Relaxed crystal structures

Zr2Pt2Sn (P42/mnm), relaxed in r2SCAN:
{"group": "P4_2/mnm", "cell": {"a": 7.442, "c": 7}, "sites": [["Zr", "4f", 0.3541, 0.3541, 0], ["Zr", "4g", 0.1894, 0.8106, 0], ["Pt", "8j", 0.1315, 0.1315, 0.2085], ["Sn", "4d", 0, 0.5, 0.25]]}

Zr2Pd2Sn (P42/mnm), relaxed in r2SCAN:
{"group": "P4_2/mnm", "cell": {"a": 7.4, "c": 7.016}, "sites": [["Zr", "4f", 0.35, 0.35, 0], ["Zr", "4g", 0.1899, 0.8101, 0], ["Pd", "8j", 0.13, 0.13, 0.2102], ["Sn", "4d", 0, 0.5, 0.25]]}

Hf2Ta2Sn (R-3m), relaxed in r2SCAN:
{"group": "R-3m", "cell": {"a": 4.801, "c": 15.116}, "sites": [["Hf", "6c", 0, 0, 0.4021], ["Ta", "6c", 0, 0, 0.1979], ["Sn", "3a", 0, 0, 0]]}

Hf3Ta2 (R-3m), relaxed in r2SCAN:
{"group": "R-3m", "cell": {"a": 4.851, "c": 14.92}, "sites": [["Hf", "6c", 0, 0, 0.4035], ["Ta", "6c", 0, 0, 0.1946], ["Hf", "3a", 0, 0, 0]]}

Zr2Ir2Sn (P4/mbm), relaxed in r2SCAN:
{"group": "P4/mbm", "cell": {"a": 7.723, "c": 3.185}, "sites": [["Zr", "4g", 0.1637, 0.6637, 0], ["Ir", "4h", 0.3689, 0.8689, 0.5], ["Sn", "2b", 0, 0, 0.5]]}

Zr2Rh2Sn (P4/mbm), relaxed in r2SCAN:
{"group": "P4/mbm", "cell": {"a": 7.537, "c": 3.284}, "sites": [["Zr", "4g", 0.1681, 0.6681, 0], ["Rh", "4h", 0.3694, 0.8694, 0.5], ["Sn", "2b", 0, 0, 0.5]]}

Hf2Au2Sn (P42/mnm), relaxed in r2SCAN:
{"group": "P4_2/mnm", "cell": {"a": 7.568, "c": 6.997}, "sites": [["Hf", "4f", 0.3577, 0.3577, 0], ["Hf", "4g", 0.1973, 0.8027, 0], ["Au", "8j", 0.1297, 0.1297, 0.2013], ["Sn", "4d", 0, 0.5, 0.25]]}

Zr2Ir2Sn (Immm), relaxed in r2SCAN:
{"group": "Immm", "cell": {"a": 4.41, "b": 5.641, "c": 7.707}, "sites": [["Zr", "4j", 0.5, 0, 0.2993], ["Ir", "4h", 0, 0.2301, 0.5], ["Sn", "2a", 0, 0, 0]]}
